Relaxed structures from a DFT study of F on Te's site at the intrinsic stacking fault on (111) in ZnTe (F-43m)

They can include metastable forms and reference structures, such as a clean host or a free molecule. Learned potentials proposed many of the starting structures, and made any amorphous part.

A guest at one site (FTe95Zn96, charge +1), relaxed in r2SCAN:
192
Lattice="12.9704 -7.4884 0 0 14.9769 0 0 0 28.2747" pbc="T T T"
Te 10.813 -3.768 2.639
Te 4.326 -0.018 2.631
Te 8.651 -0.015 2.625
Te 2.158 3.72 2.639
Te 6.472 3.721 2.64
Te 10.807 3.732 2.629
Te 0 7.471 2.62
Te 4.32 7.473 2.625
Te 8.645 7.47 2.631
Te 2.164 11.221 2.629
Te 6.499 11.209 2.64
Te 0 14.96 2.634
Zn 6.491 -1.267 3.501
Zn 10.811 -1.268 3.499
Zn 0 2.471 3.527
Zn 4.311 2.468 3.533
Zn 8.645 2.481 3.5
Zn 2.16 6.221 3.499
Zn 6.48 6.221 3.501
Zn 10.808 6.227 3.511
Zn 0 9.966 3.494
Zn 4.326 9.969 3.5
Zn 8.66 9.957 3.533
Zn 2.164 13.716 3.511
Te 0 9.95 6.146
Te 6.495 -1.277 6.153
Te 10.81 -1.281 6.151
Te 4.295 2.447 6.196
Te 0 2.46 6.19
Te 8.643 2.47 6.152
Te 2.161 6.208 6.151
Te 6.476 6.212 6.153
Te 10.809 6.213 6.168
Te 8.677 9.935 6.197
Te 4.328 9.959 6.152
Te 2.163 13.701 6.168
Zn 8.652 -2.532 7.028
Zn 6.485 1.22 7.027
Zn 10.806 1.216 7.015
Zn 0 4.966 7.033
Zn 4.319 4.956 7.028
Zn 8.638 4.966 7.021
Zn 2.165 8.704 7.015
Zn 6.486 8.708 7.027
Zn 0 12.444 7.013
Zn 4.333 12.454 7.021
Zn 2.131 1.195 7.111
Zn 10.84 8.683 7.112
Te 8.654 -2.543 9.685
Te 6.494 1.219 9.682
Te 10.8 1.194 9.667
Te 4.317 4.946 9.685
Te 0 4.959 9.691
Te 8.634 4.97 9.673
Te 2.171 8.682 9.667
Te 6.477 8.708 9.682
Te 0 12.36 9.668
Te 4.337 12.458 9.674
Te 2.088 1.155 9.802
Te 10.883 8.644 9.803
Zn 10.813 -3.797 10.543
Zn 4.328 -0.015 10.532
Zn 2.158 3.692 10.543
Zn 10.772 3.682 10.535
Zn 8.643 7.474 10.532
Zn 2.199 11.17 10.535
Zn 8.647 -0.045 10.564
Zn 6.485 3.714 10.565
Zn 4.324 7.444 10.564
Zn 0 7.462 10.559
Zn 6.487 11.203 10.565
Zn 0 14.735 10.768
F 0 14.252 12.717
Te 6.5 -3.735 13.229
Te 10.825 -3.688 13.22
Te 4.375 -0.031 13.211
Te 8.67 0.028 13.225
Te 2.146 3.8 13.22
Te 6.471 3.754 13.229
Te 10.785 3.769 13.186
Te 0 7.497 13.223
Te 4.301 7.516 13.225
Te 8.596 7.457 13.211
Te 2.186 11.257 13.186
Zn 0 12.584 13.825
Zn 8.636 -2.449 14.138
Zn 6.522 1.264 14.136
Zn 10.833 1.28 14.128
Zn 4.335 5.04 14.138
Zn 2.138 8.768 14.128
Zn 6.449 8.752 14.136
Zn 0 5.038 14.201
Zn 8.633 4.969 14.155
Zn 4.338 12.457 14.155
Zn 2.667 1.535 14.318
Zn 10.304 9.023 14.318
Te 0.001 12.563 16.567
Te 10.791 -6.2 16.834
Te 4.328 -2.47 16.788
Te 8.644 -2.457 16.785
Te 2.181 1.288 16.834
Te 6.494 1.278 16.784
Te 10.819 1.291 16.773
Te 0 5.025 16.824
Te 4.327 5.031 16.785
Te 8.643 5.019 16.788
Te 2.153 8.78 16.773
Te 6.477 8.767 16.784
Zn 10.853 3.809 17.611
Zn 2.119 11.298 17.611
Zn 0.001 14.95 17.643
Zn 6.49 -3.717 17.686
Zn 10.795 -3.684 17.713
Zn 4.359 0.014 17.701
Zn 8.662 0.042 17.681
Zn 2.176 3.805 17.713
Zn 6.482 3.771 17.686
Zn 0.001 7.538 17.686
Zn 4.31 7.531 17.681
Zn 8.612 7.502 17.701
Te 6.484 -3.719 20.319
Te 10.802 -3.718 20.339
Te 0 0.024 20.28
Te 4.331 0.02 20.33
Te 8.654 0.029 20.316
Te 2.169 3.771 20.339
Te 6.487 3.769 20.319
Te 10.829 3.78 20.264
Te 0 7.516 20.322
Te 4.317 7.517 20.316
Te 8.64 7.509 20.33
Te 2.142 11.268 20.264
Zn 8.638 -4.972 21.216
Zn 2.159 -1.232 21.191
Zn 6.497 -1.225 21.212
Zn 10.811 -1.217 21.215
Zn 0.001 2.517 21.198
Zn 4.334 2.517 21.216
Zn 8.667 2.532 21.181
Zn 2.16 6.272 21.216
Zn 6.474 6.263 21.212
Zn 10.812 6.257 21.191
Zn 0 10.017 21.193
Zn 4.304 10.021 21.181
Te 2.16 -1.238 23.834
Te 0 2.5 23.84
Te 8.656 2.514 23.828
Te 10.811 6.25 23.834
Te 0 10.001 23.834
Te 4.315 10.002 23.828
Te 8.644 -4.983 23.853
Te 6.491 -1.237 23.851
Te 10.81 -1.236 23.854
Te 4.327 2.506 23.853
Te 2.161 6.252 23.854
Te 6.48 6.252 23.851
Zn 10.808 -6.235 24.728
Zn 4.324 -2.485 24.727
Zn 8.65 -2.488 24.737
Zn 2.163 1.253 24.729
Zn 6.497 1.262 24.725
Zn 10.811 1.264 24.726
Zn 0 4.996 24.73
Zn 4.322 5.001 24.738
Zn 8.648 5.003 24.727
Zn 2.16 8.752 24.726
Zn 6.475 8.751 24.725
Zn 0 12.491 24.727
Te 4.328 -2.5 27.375
Te 8.651 -2.501 27.382
Te 2.162 1.242 27.374
Te 6.49 1.246 27.372
Te 10.81 1.249 27.37
Te 0 4.984 27.377
Te 4.32 4.987 27.382
Te 8.643 4.989 27.375
Te 2.161 8.738 27.37
Te 6.481 8.735 27.372
Te 10.809 8.73 27.374
Te 0 12.479 27.372
Zn 0 7.483 28.246
Zn 10.811 -3.754 28.262
Zn 4.327 -0.004 28.254
Zn 8.651 -0.003 28.252
Zn 2.16 3.734 28.262
Zn 6.482 3.738 28.263
Zn 10.808 3.744 28.254
Zn 4.32 7.486 28.252
Zn 8.644 7.485 28.254
Zn 2.163 11.232 28.254
Zn 6.49 11.226 28.263
Zn 0 14.972 28.258

A guest at one site (FTe95Zn96, charge +1), relaxed in r2SCAN:
192
Lattice="12.9704 -7.4884 0 0 14.9769 0 0 0 28.2747" pbc="T T T"
Te 6.486 -3.745 2.623
Te 10.809 -3.742 2.631
Te 0 0 2.628
Te 4.326 -0.001 2.622
Te 8.651 0 2.625
Te 2.162 3.743 2.627
Te 6.489 3.744 2.625
Te 10.81 3.745 2.627
Te 0.002 7.485 2.625
Te 4.325 7.484 2.625
Te 8.645 7.487 2.631
Te 2.164 11.231 2.622
Zn 8.646 -4.992 3.497
Zn 2.164 -1.25 3.492
Zn 6.489 -1.248 3.494
Zn 10.811 -1.245 3.507
Zn 0 2.495 3.5
Zn 4.327 2.496 3.492
Zn 8.649 2.495 3.502
Zn 2.164 6.239 3.502
Zn 6.484 6.237 3.507
Zn 10.809 6.24 3.501
Zn 0.002 9.982 3.492
Zn 4.325 9.981 3.494
Te 2.168 -1.252 6.149
Te 6.492 -1.247 6.147
Te 4.337 2.5 6.146
Te 0.004 9.971 6.146
Te 4.326 9.978 6.147
Te 8.639 -4.988 6.154
Te 10.813 -1.243 6.163
Te 0.003 2.496 6.16
Te 8.651 2.493 6.156
Te 2.166 6.238 6.157
Te 6.482 6.233 6.163
Te 10.811 6.237 6.16
Zn 10.798 -6.234 7.003
Zn 4.336 -2.503 7.009
Zn 8.651 -2.49 7.029
Zn 6.491 1.244 7.031
Zn 2.183 1.252 6.997
Zn 10.81 1.254 7.046
Zn 0.005 4.996 7.029
Zn 4.319 4.988 7.046
Zn 8.646 4.986 7.029
Zn 2.168 8.733 7.031
Zn 6.482 8.73 7.029
Zn 0.007 12.461 6.997
Te 10.775 -6.221 9.689
Te 4.351 -2.512 9.662
Te 8.646 -2.484 9.685
Te 6.492 1.245 9.684
Te 2.222 1.267 9.674
Te 10.815 1.266 9.703
Te 0.008 5.006 9.688
Te 4.311 4.978 9.703
Te 8.639 4.978 9.688
Te 2.168 8.733 9.684
Te 6.475 8.731 9.685
Te 0.014 12.419 9.675
Zn 0.021 -0.012 9.986
Zn 10.814 -3.705 10.547
Zn 8.616 7.464 10.547
Zn 6.503 -3.754 10.579
Zn 4.364 -0.044 10.573
Zn 8.655 0.012 10.586
Zn 6.475 3.733 10.585
Zn 2.142 3.763 10.621
Zn 10.783 3.752 10.621
Zn 0.004 7.503 10.586
Zn 4.317 7.475 10.586
Zn 2.221 11.22 10.573
Te 6.529 -3.77 13.233
Te 10.825 -3.692 13.215
Te 4.338 -0.046 13.221
Te 8.675 0.063 13.24
Te 6.494 3.745 13.239
Te 4.283 7.433 13.24
Te 8.61 7.447 13.215
Te 0.004 7.481 13.239
Te 2.209 11.243 13.221
Te 2.098 3.555 13.263
Te 10.941 3.894 13.263
F 0.668 -0.386 13.765
Zn 4.382 -2.53 14.129
Zn 8.649 -2.435 14.134
Zn 6.476 1.255 14.136
Zn 10.859 1.34 14.128
Zn 4.269 4.902 14.128
Zn 2.151 8.741 14.136
Zn 6.433 8.704 14.134
Zn 2.095 0.966 14.17
Zn 8.679 4.95 14.162
Zn 0.053 4.985 14.162
Zn 0.211 12.679 14.17
Zn 10.314 -5.955 14.332
Te 10.804 -6.237 16.842
Te 4.333 -2.501 16.778
Te 8.645 -2.484 16.782
Te 12.968 -2.488 16.799
Te 2.149 1.231 16.792
Te 6.474 1.247 16.783
Te 10.81 1.264 16.777
Te 4.31 4.983 16.777
Te 8.639 4.991 16.799
Te 2.157 8.747 16.783
Te 6.474 8.732 16.782
Te 0.009 12.5 16.792
Zn 6.488 -3.745 17.678
Zn 10.801 -3.713 17.701
Zn 0.037 -0.021 17.719
Zn 4.323 -0.013 17.681
Zn 8.645 0.016 17.672
Zn 12.968 0.017 17.68
Zn 2.156 3.744 17.677
Zn 6.469 3.739 17.68
Zn 10.806 3.75 17.677
Zn 4.309 7.482 17.672
Zn 8.617 7.48 17.701
Zn 2.173 11.239 17.681
Te 12.955 -7.48 20.342
Te 6.484 -3.744 20.315
Te 10.802 -3.735 20.332
Te 4.319 -0.001 20.318
Te 8.644 0.007 20.311
Te 12.967 0.004 20.317
Te 2.159 3.739 20.315
Te 6.479 3.745 20.317
Te 10.812 3.749 20.315
Te 4.316 7.488 20.311
Te 8.635 7.489 20.332
Te 2.16 11.237 20.318
Zn 8.64 -4.988 21.211
Zn 12.967 -4.979 21.214
Zn 2.158 -1.246 21.206
Zn 6.485 -1.246 21.199
Zn 10.803 -1.235 21.208
Zn 4.322 2.494 21.204
Zn 8.646 2.501 21.198
Zn 2.157 6.239 21.198
Zn 6.471 6.238 21.208
Zn 10.795 6.237 21.214
Zn 0.001 9.987 21.204
Zn 4.322 9.984 21.199
Te 2.159 -1.247 23.847
Te 6.484 -1.247 23.842
Te 10.806 -1.243 23.848
Te 4.321 2.496 23.846
Te 8.645 2.499 23.842
Te 2.158 6.24 23.842
Te 6.479 6.24 23.848
Te -0.001 9.987 23.846
Te 4.322 9.985 23.842
Te 8.644 -4.991 23.851
Te 12.967 -4.989 23.853
Te 10.804 6.241 23.853
Zn 10.805 -6.238 24.732
Zn 4.323 -2.496 24.723
Zn 8.645 -2.493 24.728
Zn 12.967 -2.492 24.729
Zn 2.16 1.249 24.729
Zn 6.485 1.249 24.724
Zn 10.807 1.253 24.727
Zn 4.318 4.991 24.727
Zn 8.641 4.992 24.729
Zn 12.968 4.993 24.729
Zn 2.161 8.736 24.724
Zn 6.481 8.737 24.728
Te 10.806 -6.239 27.378
Te 4.324 -2.496 27.369
Te 8.647 -2.495 27.374
Te 12.969 -2.496 27.375
Te 2.16 1.248 27.374
Te 6.486 1.248 27.371
Te 10.809 1.25 27.373
Te 4.321 4.99 27.373
Te 8.645 4.993 27.375
Te 2.162 8.735 27.371
Te 6.484 8.736 27.374
Te -0.001 12.481 27.374
Zn 6.485 -3.744 28.248
Zn 4.324 0 28.246
Zn 8.648 0.002 28.249
Zn 6.484 3.744 28.249
Zn 0 7.489 28.249
Zn 4.323 7.486 28.249
Zn 2.162 11.232 28.246
Zn 10.808 -3.742 28.254
Zn -0.001 0 28.251
Zn 2.16 3.744 28.251
Zn 10.808 3.746 28.251
Zn 8.645 7.488 28.254

A guest at one site (FTe95Zn96, charge +1), relaxed in r2SCAN:
192
Lattice="12.9704 -7.4884 0 0 14.9769 0 0 0 28.2747" pbc="T T T"
Te 10.806 -3.745 2.62
Te 4.321 -0.002 2.623
Te 8.646 -0.002 2.624
Te 12.968 -0.002 2.621
Te 2.159 3.743 2.623
Te 6.483 3.743 2.626
Te 10.808 3.743 2.622
Te 4.321 7.489 2.624
Te 8.645 7.488 2.622
Te 12.967 7.487 2.62
Te 2.159 11.231 2.62
Te 6.482 11.232 2.621
Zn 12.967 -4.994 3.498
Zn 10.807 -1.25 3.5
Zn 6.484 -1.25 3.498
Zn 4.32 2.494 3.499
Zn 8.647 2.495 3.499
Zn 12.969 2.494 3.499
Zn 2.159 6.24 3.498
Zn 6.484 6.241 3.498
Zn 10.807 6.24 3.498
Zn 4.321 9.984 3.5
Zn 8.644 9.984 3.499
Zn 2.158 13.727 3.498
Te 8.645 -4.992 6.149
Te 6.485 -1.25 6.149
Te 8.65 2.496 6.148
Te 2.16 6.241 6.149
Te 6.487 6.243 6.148
Te 10.81 6.241 6.148
Te -0.001 9.982 6.149
Te 12.968 -4.993 6.15
Te 10.805 -1.249 6.15
Te 4.323 2.496 6.15
Te 4.321 9.982 6.15
Te 2.16 13.727 6.15
Zn 8.645 -2.498 7.029
Zn 12.968 -2.494 7.019
Zn 2.16 1.247 7.016
Zn 6.488 1.247 7.014
Zn 10.81 1.246 7.027
Zn 4.324 4.995 7.014
Zn 8.648 4.993 7.019
Zn 12.969 4.989 7.021
Zn 2.159 8.736 7.029
Zn 6.484 8.739 7.027
Zn 10.805 8.737 7.021
Zn 4.324 12.478 7.019
Te 10.801 -6.236 9.677
Te 8.642 -2.497 9.683
Te 12.965 -2.493 9.673
Te 2.162 1.248 9.685
Te 10.813 1.243 9.681
Te 6.496 1.252 9.667
Te 4.332 5 9.667
Te 8.654 4.996 9.672
Te 2.159 8.733 9.684
Te 6.483 8.743 9.681
Te 0 12.472 9.677
Te 4.323 12.474 9.673
Zn 4.345 -0.007 10.526
Zn 6.493 3.749 10.539
Zn 2.166 3.766 10.526
Zn 12.953 7.478 10.531
Zn 6.482 -3.741 10.574
Zn 10.806 -3.74 10.557
Zn 8.651 -0.001 10.56
Zn 10.806 3.737 10.557
Zn 0.001 7.484 10.574
Zn 4.325 7.492 10.56
Zn 8.64 7.489 10.557
Zn 2.164 11.229 10.557
Te 6.469 -3.733 13.241
Te 10.798 -3.732 13.225
Te 4.386 -0.024 13.212
Te 8.649 0.002 13.223
Te 10.804 3.731 13.222
Te 2.173 3.81 13.212
Te 6.508 3.757 13.201
Te 0.002 7.469 13.241
Te 4.326 7.489 13.223
Te 8.633 7.49 13.222
Te 12.929 7.464 13.226
Te 2.167 11.217 13.225
Zn 2.179 1.258 13.494
Zn 10.772 -6.218 14.09
Zn 8.632 -2.487 14.127
Zn 10.813 1.234 14.127
Zn 6.523 1.291 14.121
Zn 4.38 5.003 14.12
Zn 8.659 4.999 14.124
Zn 2.162 8.719 14.127
Zn 6.475 8.747 14.127
Zn 0.001 12.438 14.09
Zn 12.941 -2.505 14.163
Zn 4.301 12.46 14.163
Te 10.764 -6.201 16.755
Te 8.651 -2.497 16.779
Te 4.26 -2.308 16.804
Te 10.832 1.185 16.781
Te 6.494 1.291 16.766
Te 0.131 4.843 16.804
Te 4.366 4.978 16.766
Te 8.683 5.013 16.777
Te 2.163 8.741 16.779
Te 6.442 8.788 16.78
Te 0.012 12.423 16.755
F 2.823 1.63 17.297
Zn 6.428 -3.659 17.663
Zn 10.84 -3.7 17.691
Zn 8.634 -0.007 17.673
Zn 4.248 0.28 17.708
Zn 2.367 3.539 17.708
Zn 10.804 3.68 17.671
Zn 6.536 3.773 17.675
Zn 0.045 7.396 17.663
Zn 4.311 7.481 17.673
Zn 8.589 7.516 17.671
Zn 2.216 11.237 17.691
Zn 12.472 7.201 17.857
Te 6.466 -3.734 20.303
Te 10.793 -3.74 20.319
Te 4.299 0.029 20.325
Te 8.638 0.002 20.31
Te 2.175 3.708 20.325
Te 6.484 3.743 20.317
Te 10.807 3.734 20.31
Te -0.001 7.466 20.303
Te 4.321 7.479 20.31
Te 8.637 7.491 20.31
Te 2.158 11.217 20.319
Te 0.001 0 20.357
Zn 12.953 -4.96 21.21
Zn 6.474 -1.241 21.188
Zn 10.799 -1.242 21.205
Zn 8.639 2.494 21.206
Zn 12.963 2.475 21.195
Zn 2.162 6.226 21.188
Zn 6.48 6.234 21.206
Zn 10.78 6.223 21.22
Zn 4.324 9.973 21.205
Zn 8.625 9.988 21.195
Zn 2.181 13.697 21.21
Zn 4.334 2.502 21.254
Te 12.965 -4.997 23.844
Te 6.474 -1.246 23.831
Te 10.802 -1.249 23.842
Te 8.645 2.492 23.845
Te 12.967 2.487 23.835
Te 2.158 6.229 23.831
Te 6.481 6.24 23.845
Te 10.798 6.234 23.85
Te 4.319 9.98 23.842
Te 8.638 9.986 23.835
Te 2.155 13.727 23.844
Te 4.328 2.499 23.877
Zn 8.636 -2.494 24.721
Zn 12.965 -2.497 24.726
Zn 2.16 1.247 24.732
Zn 6.49 1.241 24.739
Zn 10.806 1.245 24.729
Zn 4.32 5 24.739
Zn 8.635 4.985 24.734
Zn 12.965 4.982 24.724
Zn 2.158 8.726 24.721
Zn 6.482 8.735 24.73
Zn 10.797 8.737 24.724
Zn 4.321 12.476 24.726
Te 8.642 -2.497 27.364
Te 12.967 -2.498 27.367
Te 2.157 1.245 27.373
Te 6.485 1.244 27.378
Te 10.806 1.246 27.37
Te 4.32 4.994 27.378
Te 8.643 4.99 27.374
Te 12.966 4.989 27.366
Te 2.158 8.733 27.364
Te 6.482 8.736 27.371
Te 10.803 8.735 27.366
Te 4.319 12.479 27.367
Zn 10.803 -3.745 28.247
Zn 12.968 -0.002 28.25
Zn 12.965 7.485 28.248
Zn 2.158 11.229 28.247
Zn 6.482 11.232 28.25
Zn 4.32 -0.003 28.252
Zn 8.647 -0.004 28.253
Zn 2.157 3.743 28.252
Zn 6.481 3.742 28.255
Zn 10.806 3.741 28.251
Zn 4.32 7.49 28.253
Zn 8.643 7.487 28.251

A guest at one site (FTe95Zn96, charge +1), relaxed in r2SCAN:
192
Lattice="12.9704 -7.4884 0 0 14.9769 0 0 0 28.2747" pbc="T T T"
Te 10.802 -3.745 2.629
Te 4.32 -0.003 2.631
Te 8.646 -0.005 2.631
Te 12.968 0.001 2.64
Te 2.157 3.74 2.632
Te 6.48 3.737 2.631
Te 10.809 3.745 2.633
Te 4.319 7.481 2.633
Te 8.641 7.483 2.64
Te 12.967 7.488 2.632
Te 2.161 11.233 2.631
Te 6.486 11.229 2.631
Zn 12.964 -4.993 3.515
Zn 6.484 -1.252 3.51
Zn 10.81 -1.253 3.52
Zn 4.319 2.492 3.515
Zn 8.647 2.492 3.507
Zn 2.158 6.234 3.517
Zn 6.479 6.231 3.518
Zn 10.808 6.24 3.517
Zn 0.001 9.988 3.518
Zn 4.323 9.98 3.507
Zn 8.648 9.979 3.52
Zn 2.159 13.728 3.515
Te 6.496 -1.259 6.159
Te 10.827 -1.262 6.171
Te 0.008 2.487 6.168
Te 4.33 2.486 6.166
Te 8.659 2.486 6.156
Te 2.168 6.23 6.167
Te 6.485 6.223 6.168
Te 10.817 6.234 6.167
Te 0.011 9.987 6.168
Te 4.335 9.973 6.156
Te 8.664 9.969 6.171
Te 2.17 13.722 6.166
Zn 8.66 -2.508 7.035
Zn 2.169 1.239 7.044
Zn 6.498 1.238 7.032
Zn 10.823 1.239 7.033
Zn 8.655 4.981 7.033
Zn 2.172 8.729 7.033
Zn 6.496 8.722 7.033
Zn 4.335 12.468 7.032
Zn 0.018 4.977 7.063
Zn 4.322 4.977 7.056
Zn 10.828 8.722 7.063
Zn 0.009 12.483 7.056
Te 10.851 -6.264 9.724
Te 8.669 -2.514 9.686
Te 2.187 1.229 9.705
Te 6.51 1.237 9.683
Te 10.835 1.234 9.684
Te 0.038 4.961 9.724
Te 4.321 4.969 9.715
Te 8.665 4.978 9.684
Te 2.18 8.722 9.684
Te 6.506 8.714 9.684
Te 0.015 12.488 9.715
Te 4.341 12.458 9.683
Zn 10.828 -3.759 10.575
Zn 0.052 -0.003 10.649
Zn 4.352 -0.021 10.55
Zn 8.672 -0.015 10.554
Zn 2.187 3.694 10.649
Zn 6.502 3.736 10.56
Zn 10.825 3.73 10.564
Zn 0.022 7.47 10.565
Zn 4.341 7.475 10.564
Zn 8.67 7.472 10.565
Zn 2.173 11.215 10.56
Zn 6.507 11.212 10.554
Te 10.829 -3.76 13.243
Te 4.422 -0.061 13.214
Te 8.693 -0.019 13.217
Te 6.503 3.743 13.223
Te 10.823 3.725 13.229
Te 0.033 7.461 13.231
Te 4.343 7.479 13.229
Te 8.683 7.466 13.232
Te 2.168 11.211 13.223
Te 6.52 11.196 13.216
Te 0.109 0.018 13.35
Te 2.197 3.634 13.349
Zn 10.847 -6.264 14.094
Zn 8.66 -2.508 14.113
Zn 6.55 1.247 14.089
Zn 10.843 1.228 14.113
Zn 0.036 4.964 14.094
Zn 4.33 4.987 14.089
Zn 8.664 4.975 14.119
Zn 2.181 8.723 14.119
Zn 6.516 8.71 14.113
Zn 4.353 12.418 14.089
Zn 0.004 12.471 14.089
Zn 2.365 1.126 14.314
F 2.779 0.888 16.263
Te 6.463 1.277 16.738
Te 4.284 12.479 16.738
Te 10.758 -6.201 16.769
Te 8.624 -2.487 16.774
Te 12.907 -2.479 16.769
Te 10.77 1.247 16.773
Te 12.968 4.936 16.767
Te 4.368 5.015 16.767
Te 8.64 5.008 16.781
Te 2.141 8.729 16.781
Te 6.463 8.765 16.773
Zn 4.217 0.057 17.384
Zn 6.456 -3.714 17.67
Zn 10.758 -3.719 17.728
Zn 8.603 0.004 17.67
Zn 12.929 0.037 17.684
Zn 6.51 3.737 17.7
Zn 10.773 3.724 17.684
Zn 4.32 7.523 17.684
Zn 8.59 7.499 17.684
Zn 2.176 11.209 17.7
Zn 2.154 4.315 17.865
Zn 12.469 7.203 17.865
Te 4.224 0.053 20.114
Te 10.749 -3.714 20.344
Te 8.598 0.022 20.305
Te 12.933 0.014 20.323
Te 6.467 3.758 20.326
Te 10.783 3.757 20.323
Te 4.295 7.498 20.323
Te 8.612 7.507 20.323
Te 2.137 11.234 20.326
Te 6.438 11.257 20.305
Te 12.942 -7.471 20.37
Te 2.129 3.754 20.37
Zn 6.386 -1.195 21.118
Zn 12.89 -4.95 21.222
Zn 2.181 -1.244 21.181
Zn 10.759 -1.209 21.219
Zn 4.326 2.472 21.181
Zn 8.624 2.507 21.217
Zn 12.94 2.509 21.219
Zn 10.751 6.242 21.24
Zn 2.128 6.282 21.24
Zn 6.455 6.254 21.219
Zn 4.299 9.992 21.217
Zn 8.584 10.001 21.219
Te 2.146 -1.234 23.822
Te 6.433 -1.223 23.781
Te 4.299 2.496 23.822
Te 12.944 -4.982 23.854
Te 10.775 -1.232 23.853
Te 8.624 2.504 23.854
Te 12.948 2.506 23.855
Te 6.462 6.248 23.854
Te 2.134 6.253 23.867
Te 10.78 6.251 23.867
Te 4.301 9.994 23.854
Te 8.612 9.998 23.853
Zn 4.305 -2.481 24.726
Zn 8.593 -2.47 24.707
Zn 12.936 -2.482 24.742
Zn 2.144 1.254 24.729
Zn 6.459 1.25 24.726
Zn 10.786 1.262 24.747
Zn 4.302 4.991 24.728
Zn 8.619 4.995 24.748
Zn 12.957 5.005 24.728
Zn 6.458 8.742 24.746
Zn 2.141 8.753 24.748
Zn 10.775 8.752 24.742
Te 4.311 -2.49 27.369
Te 8.621 -2.486 27.356
Te 12.952 -2.491 27.382
Te 6.469 1.249 27.369
Te 2.148 1.252 27.37
Te 10.796 1.254 27.385
Te 4.308 4.989 27.371
Te 8.632 4.995 27.386
Te 12.961 5.001 27.371
Te 2.148 8.741 27.386
Te 6.47 8.738 27.385
Te 10.791 8.743 27.382
Zn 12.957 -7.482 28.261
Zn 10.783 -3.734 28.256
Zn 4.31 0.003 28.26
Zn 8.632 0.002 28.26
Zn 12.957 0.005 28.27
Zn 2.146 3.746 28.261
Zn 6.47 3.742 28.261
Zn 10.801 3.751 28.263
Zn 4.31 7.485 28.262
Zn 8.632 7.491 28.27
Zn 2.152 11.241 28.261
Zn 6.472 11.238 28.26
